Relaxed structures: AgRhF4

The amount of Pd in AgRhF4 was varied, by putting it in place of one Rh atom in cells of 48 and 24 atoms. In each cell the atoms and the lattice relaxed.

AgRhF4 (Cmmm), relaxed in r2SCAN+rVV10:
{"group": "Cmmm", "cell": {"a": 7.441, "b": 7.481, "c": 3.102}, "sites": [["Ag", "2a", 0, 0, 0], ["F", "4h", 0.2353, 0, 0.5], ["F", "4i", 0, 0.329, 0], ["Rh", "2c", 0, 0.5, 0.5]]}

AgRhF4 (Cmmm), relaxed in rVV10:
{"group": "Cmmm", "cell": {"a": 7.499, "b": 7.538, "c": 3.19}, "sites": [["Ag", "2a", 0, 0, 0], ["F", "4h", 0.2322, 0, 0.5], ["F", "4i", 0, 0.3286, 0], ["Rh", "2c", 0, 0.5, 0.5]]}

Pd substituting for Rh in AgRhF4 (Cmmm), 12.5% Pd, spin-polarized, relaxed in r2SCAN+rVV10:
{"group": "Fmmm", "cell": {"a": 12.539, "b": 14.799, "c": 14.89}, "sites": [["Ag", "16n", 0.1254, 0, 0.2515], ["Ag", "16o", 0.1241, 0.2491, 0.5], ["F", "8h", 0, 0.1329, 0.5], ["F", "8h", 0, 0.1333, 0], ["F", "16k", 0.25, 0.1172, 0.25], ["F", "16m", 0, 0.1171, 0.2505], ["F", "16n", 0.1222, 0, 0.0868], ["F", "16n", 0.1355, 0, 0.413], ["F", "16o", 0.2473, 0.1335, 0], ["F", "32p", 0.125, 0.25, 0.3351], ["Pd", "4b", 0, 0, 0.5], ["Rh", "4a", 0, 0, 0], ["Rh", "8c", 0, 0.25, 0.25], ["Rh", "8f", 0.25, 0.25, 0.25], ["Rh", "8g", 0.2459, 0, 0]]}

Pd substituting for Rh in AgRhF4 (Cmmm), 12.5% Pd, spin-polarized, relaxed in rVV10:
{"group": "Fmmm", "cell": {"a": 12.93, "b": 14.887, "c": 14.989}, "sites": [["Ag", "16n", 0.1254, 0, 0.252], ["Ag", "16o", 0.1243, 0.2487, 0.5], ["F", "8h", 0, 0.1346, 0.5], ["F", "8h", 0, 0.1351, 0], ["F", "16k", 0.25, 0.1154, 0.25], ["F", "16m", 0, 0.1152, 0.2506], ["F", "16n", 0.1217, 0, 0.0872], ["F", "16n", 0.1373, 0, 0.4129], ["F", "16o", 0.2467, 0.1352, 0], ["F", "32p", 0.125, 0.25, 0.3352], ["Pd", "4b", 0, 0, 0.5], ["Rh", "4a", 0, 0, 0], ["Rh", "8c", 0, 0.25, 0.25], ["Rh", "8f", 0.25, 0.25, 0.25], ["Rh", "8g", 0.245, 0, 0]]}

Pd substituting for Rh in AgRhF4 (Cmmm), 25% Pd, spin-polarized, relaxed in r2SCAN+rVV10:
{"group": "Immm", "cell": {"a": 7.322, "b": 7.426, "c": 12.722}, "sites": [["Ag", "4i", 0, 0, 0.1244], ["Ag", "4i", 0, 0, 0.3752], ["F", "4e", 0.2314, 0, 0], ["F", "4f", 0.2266, 0, 0.5], ["F", "8l", 0, 0.3265, 0.1366], ["F", "8l", 0, 0.3283, 0.378], ["F", "8m", 0.231, 0, 0.2479], ["Pd", "2d", 0, 0.5, 0], ["Rh", "2b", 0, 0.5, 0.5], ["Rh", "4j", 0, 0.5, 0.2539]]}

Pd substituting for Rh in AgRhF4 (Cmmm), 25% Pd, spin-polarized, relaxed in rVV10:
{"group": "Immm", "cell": {"a": 7.295, "b": 7.429, "c": 13.308}, "sites": [["Ag", "4i", 0, 0, 0.1245], ["Ag", "4i", 0, 0, 0.3746], ["F", "4e", 0.2253, 0, 0], ["F", "4f", 0.2268, 0, 0.5], ["F", "8l", 0, 0.3274, 0.3797], ["F", "8l", 0, 0.3276, 0.1415], ["F", "8m", 0.2257, 0, 0.2465], ["Pd", "2d", 0, 0.5, 0], ["Rh", "2b", 0, 0.5, 0.5], ["Rh", "4j", 0, 0.5, 0.2561]]}
